Relaxed structures from a DFT study of the gas-phase reaction Ru(cymene) + Si(OH)(NH2)3 → RuH(OSi(NH2)3)(cymene); second reactant: a molecular model of a silanol on nitride, surface modeled: silicon nitride, cymene: p-cymene

They can include metastable forms and fragments. Learned potentials proposed many of the starting structures.

A free molecule (10 C, 21 H, 3 N, 1 O, 1 Ru and 1 Si atoms, singlet), relaxed in ωB97X-D3(BJ):
37
pbc="F F F"
Ru -0.871 -0.18 1.069
C -3.838 1.217 1.03
H -3.976 1.23 2.12
H -4.287 0.293 0.638
H -4.379 2.075 0.597
C -2.379 1.29 0.671
C -1.888 0.686 -0.531
H -2.58 0.139 -1.174
C -0.521 0.835 -0.957
H -0.213 0.39 -1.905
C 0.423 1.356 -0.078
C 1.904 1.37 -0.399
H 2.019 0.873 -1.376
C 2.408 2.813 -0.533
H 2.309 3.355 0.422
H 1.841 3.367 -1.297
H 3.472 2.826 -0.817
C 2.72 0.574 0.626
H 2.332 -0.451 0.722
H 3.775 0.523 0.315
H 2.694 1.048 1.62
C -0.044 1.77 1.226
H 0.684 2.083 1.978
C -1.425 1.862 1.546
H -1.731 2.225 2.528
H -1.729 -0.787 2.277
N 0.705 -4.3 -0.093
H 0.998 -4.994 -0.762
H 0.293 -4.709 0.73
Si 0.215 -2.725 -0.579
N 1.547 -2.161 -1.511
H 1.469 -1.392 -2.153
H 2.495 -2.328 -1.216
N -1.114 -2.521 -1.686
H -2.034 -2.631 -1.282
H -1.066 -3.025 -2.561
O -0.229 -1.995 0.795

The reactants' complex (10 C, 21 H, 3 N, 1 O, 1 Ru and 1 Si atoms, triplet), relaxed in ωB97X-D3(BJ):
37
pbc="F F F"
Ru -0.173 0.688 0.907
C 2.975 -0.163 2.094
H 2.839 0.398 3.031
H 2.801 -1.23 2.301
H 4.029 -0.056 1.787
C 2.053 0.35 1.013
C 1.745 1.741 0.917
H 2.129 2.43 1.673
C 0.942 2.24 -0.146
H 0.709 3.306 -0.193
C 0.399 1.36 -1.132
C -0.433 1.915 -2.275
H -0.802 2.9 -1.942
C -1.656 1.053 -2.601
H -2.288 1.548 -3.356
H -1.364 0.073 -3.012
H -2.261 0.878 -1.698
C 0.444 2.131 -3.515
H 1.303 2.782 -3.286
H -0.131 2.595 -4.334
H 0.842 1.17 -3.881
C 0.731 -0.022 -1.049
H 0.359 -0.716 -1.808
C 1.538 -0.518 0.009
H 1.756 -1.588 0.064
N -1.345 -2.614 0.147
H -0.959 -1.975 -0.531
H -1.227 -3.579 -0.116
Si -1.328 -2.168 1.79
N -2.294 -3.295 2.621
H -2.111 -3.556 3.575
H -3.149 -3.674 2.253
N -1.889 -0.492 1.735
H -2.693 -0.355 1.133
H -2.105 -0.096 2.643
O 0.044 -2.124 2.693
H 0.57 -1.335 2.488
